Relaxed surfaces of AsTe3Sc4 (P63/mmc)

Miller indices refer to the conventional cell with roughly a = 4.0 Å, c = 26.8 Å. A slab's termination, or an adsorbate's site, needn't be the most stable one. Unless it was free, the lattice is the bulk crystal's, which may come from another functional.

A (10-10) slab (6 As, 24 Sc and 18 Te atoms), relaxed in r2SCAN+rVV10:
48
Lattice="4.0421 0 0 0 27.0585 0 0 0 26.5685" pbc="T T F"
Te 2.021 3.336 7.528
Te 2.021 10.193 7.528
Sc 0 4.919 8.861
Sc 0 8.61 8.861
Sc 0 1.625 8.976
Sc 0 11.904 8.976
Te 2.021 20.294 9.376
As 2.021 0.082 9.797
As 2.021 13.448 9.797
Te 2.021 6.765 9.928
Sc 0 18.706 10.769
Sc 0 21.882 10.769
Sc 0 14.758 10.996
Sc 0 25.829 10.996
Te 0 3.341 11.241
Te 0 10.188 11.241
Te 2.021 16.819 11.795
Te 2.021 23.769 11.795
Sc 2.021 1.436 12.267
Sc 2.021 12.094 12.267
Sc 2.021 5.059 12.359
Sc 2.021 8.471 12.359
Te 0 20.294 13.098
As 0 0 13.284
As 0 13.529 13.284
Te 0 6.765 13.47
Sc 2.021 18.588 14.21
Sc 2.021 22 14.21
Sc 2.021 14.965 14.301
Sc 2.021 25.623 14.301
Te 2.021 3.29 14.773
Te 2.021 10.239 14.773
Te 0 16.87 15.327
Te 0 23.717 15.327
Sc 0 1.229 15.572
Sc 0 12.3 15.572
Sc 0 5.177 15.799
Sc 0 8.353 15.799
Te 2.021 20.294 16.64
As 2.021 13.611 16.771
As 2.021 26.977 16.771
Te 2.021 6.765 17.193
Sc 0 15.154 17.592
Sc 0 25.433 17.592
Sc 0 18.448 17.708
Sc 0 22.14 17.708
Te 2.021 16.866 19.041
Te 2.021 23.722 19.041

A (10-11) slab (6 As, 24 Sc and 18 Te atoms), relaxed in r2SCAN+rVV10 with the first 20 atoms held:
48
Lattice="4.0421 0 0 2.021 27.284 0 0 0 26.8092" pbc="T T F"
Te 4.042 5.81 11.389
Te 2.021 15.909 11.518
Sc 4.042 24.863 11.5
Te 2.021 2.192 12.097
As 4.042 12.519 12.256
Te 2.021 22.847 12.416
Sc 4.042 0.175 13.013
Te 2.021 9.13 12.995
Te 4.042 19.228 13.124
Sc 4.042 3.783 13.479
Sc 2.021 13.743 13.591
Sc 4.042 7.239 13.927
As 4.042 25.937 13.992
Sc 2.021 17.35 14.058
Sc 4.042 10.847 14.393
Sc 2.021 20.806 14.505
Te 2.021 5.361 14.86
Te 4.042 15.459 14.99
Sc 2.021 24.414 14.972
Te 4.042 1.743 15.569
Sc 4.042 11.843 8.064
Te 4.042 2.612 8.546
As 2.021 13.256 8.726
Te 4.042 9.389 9.355
Te 2.021 19.694 9.509
Sc 2.021 0.672 9.741
Sc 2.021 4.09 10.025
Sc 4.042 14.174 10.264
As 2.021 26.317 10.431
Sc 2.021 7.699 10.579
Sc 4.042 17.91 10.663
Sc 2.021 11.308 10.842
Sc 4.042 21.139 11.069
As 2.021 12.041 15.759
Te 4.042 22.407 15.779
Sc 4.042 26.966 16.383
Te 4.042 8.598 16.562
Te 2.021 18.761 16.714
Sc 2.021 3.453 16.92
Sc 4.042 13.391 16.892
Sc 2.021 6.707 17.302
Sc 4.042 16.726 17.504
As 2.021 25.559 17.511
Sc 4.042 20.564 17.931
Sc 4.042 23.913 18.175
Te 4.042 4.857 18.478
Te 2.021 14.926 18.551
Te 2.021 22.026 19.409

A (10-12) slab (8 As, 32 Sc and 24 Te atoms), relaxed in r2SCAN+rVV10:
64
Lattice="4.0421 0 0 0 27.9496 0 0 0 28.4558" pbc="T T F"
Te 0 19.655 7.253
Te 0 1.873 7.641
Sc 0 11.098 8.27
Sc 2.021 17.727 8.257
Te 0 15.737 8.715
Sc 2.021 27.842 8.694
Sc 2.021 20.855 8.97
As 2.021 12.378 9.128
As 0 26.15 9.175
Sc 2.021 3.133 9.283
Te 0 8.521 9.277
Sc 2.021 24.623 10.1
Sc 2.021 6.72 10.323
Te 0 22.444 10.422
Te 0 4.689 10.74
Sc 0 13.297 10.671
Te 2.021 18.755 10.872
Sc 2.021 10.267 10.988
Te 2.021 1.092 11.267
Sc 0 16.75 11.427
Sc 0 26.937 11.85
Te 2.021 14.825 12.253
Sc 0 20.179 12.345
As 0 11.3 12.52
As 2.021 25.328 12.622
Sc 0 2.554 12.742
Te 2.021 7.921 12.869
Sc 0 23.659 13.252
Sc 0 5.891 13.413
Te 2.021 21.572 13.899
Sc 2.021 12.363 13.957
Te 0 17.854 14.177
Te 2.021 3.958 14.279
Sc 0 9.448 14.498
Te 0 0.24 14.556
Sc 2.021 15.921 15.043
Sc 2.021 26.102 15.204
Te 0 13.89 15.587
Sc 2.021 19.258 15.714
As 0 24.433 15.834
As 2.021 10.511 15.936
Sc 2.021 1.632 16.111
Te 0 6.986 16.203
Sc 2.021 22.824 16.605
Sc 2.021 5.062 17.028
Te 0 20.72 17.188
Sc 0 11.545 17.468
Te 0 3.056 17.584
Te 2.021 17.123 17.716
Sc 2.021 8.514 17.785
Te 2.021 27.318 18.033
Sc 0 15.092 18.133
Sc 0 25.138 18.356
Te 2.021 13.29 19.179
Sc 0 18.679 19.173
As 0 9.434 19.328
As 2.021 23.611 19.28
Sc 0 0.957 19.486
Te 2.021 6.074 19.741
Sc 0 21.919 19.762
Sc 0 4.085 20.199
Sc 2.021 10.713 20.186
Te 2.021 19.938 20.814
Te 2.021 2.156 21.203

A (20-21) slab (12 As, 48 Sc and 36 Te atoms), relaxed in r2SCAN+rVV10 with the first 45 atoms held:
96
Lattice="4.0421 0 0 2.021 54.2301 0 0 0 27.8782" pbc="T T F"
Sc 4.042 14.581 11.695
Te 4.042 50.594 11.686
Te 2.021 33.527 11.751
Sc 4.042 18.211 11.93
Sc 2.021 1.005 11.986
Sc 2.021 4.635 12.221
Sc 4.042 21.689 12.155
As 2.021 40.277 12.188
Sc 2.021 8.113 12.446
Sc 4.042 25.319 12.39
Te 2.021 47.028 12.625
Sc 2.021 11.743 12.681
Te 4.042 29.961 12.69
Te 2.021 16.384 12.981
Te 4.042 36.942 13.141
As 2.021 53.778 13.061
Te 2.021 23.366 13.433
Sc 4.042 41.583 13.442
Te 4.042 6.299 13.498
Sc 2.021 28.007 13.733
Sc 4.042 45.213 13.676
As 4.042 13.049 13.935
Sc 4.042 48.691 13.901
Sc 2.021 31.637 13.968
Sc 4.042 52.321 14.136
Sc 2.021 35.115 14.193
Te 2.021 2.733 14.436
Te 4.042 19.8 14.371
Sc 2.021 38.745 14.427
Te 2.021 43.386 14.728
As 4.042 26.55 14.808
Te 2.021 9.714 14.888
Sc 2.021 14.355 15.188
Te 4.042 33.301 15.244
Te 2.021 50.368 15.179
Sc 2.021 17.985 15.423
Sc 4.042 0.779 15.479
Sc 2.021 21.463 15.648
Sc 4.042 4.409 15.714
As 4.042 40.051 15.681
Sc 4.042 7.887 15.939
Sc 2.021 25.093 15.883
Te 4.042 46.802 16.118
Sc 4.042 11.517 16.174
Te 2.021 29.735 16.183
Te 2.021 3.106 7.411
Te 2.021 10.239 7.865
Sc 4.042 1.299 8.76
Sc 4.042 4.659 8.797
Sc 4.042 8.526 9.047
Te 4.042 47.294 8.985
Te 2.021 30.154 9.117
Sc 4.042 11.86 9.428
As 4.042 53.927 9.525
Te 2.021 37.211 9.573
Te 2.021 6.53 9.901
Sc 2.021 45.524 10.277
As 2.021 13.353 10.385
Sc 4.042 28.3 10.43
Sc 2.021 48.798 10.446
Sc 4.042 31.721 10.496
Sc 4.042 35.479 10.74
Sc 2.021 52.597 10.74
Te 2.021 20.033 10.763
Te 4.042 2.954 11.055
Sc 4.042 38.871 11.113
Te 4.042 43.681 11.135
As 2.021 26.71 11.232
Te 4.042 9.932 11.502
Te 4.042 16.166 16.367
As 4.042 53.62 16.638
Te 4.042 23.143 16.814
Te 2.021 36.6 16.755
Sc 2.021 41.339 17.021
Sc 2.021 44.965 17.047
Te 2.021 6.065 17.107
Sc 4.042 27.726 17.133
Sc 4.042 31.497 17.415
Sc 2.021 48.605 17.369
Sc 2.021 52.032 17.436
As 2.021 12.744 17.484
Sc 4.042 34.673 17.69
Sc 4.042 38.511 17.769
Te 2.021 19.568 17.969
As 2.021 26.399 18.347
Sc 4.042 14.238 18.441
Te 4.042 43.356 18.378
Sc 4.042 17.572 18.822
Te 4.042 50.173 18.751
Te 2.021 32.966 18.936
Sc 4.042 21.439 19.073
Sc 4.042 24.797 19.109
As 2.021 39.527 19.247
Sc 4.042 40.979 19.814
Te 2.021 15.859 20.005
Te 2.021 22.99 20.46
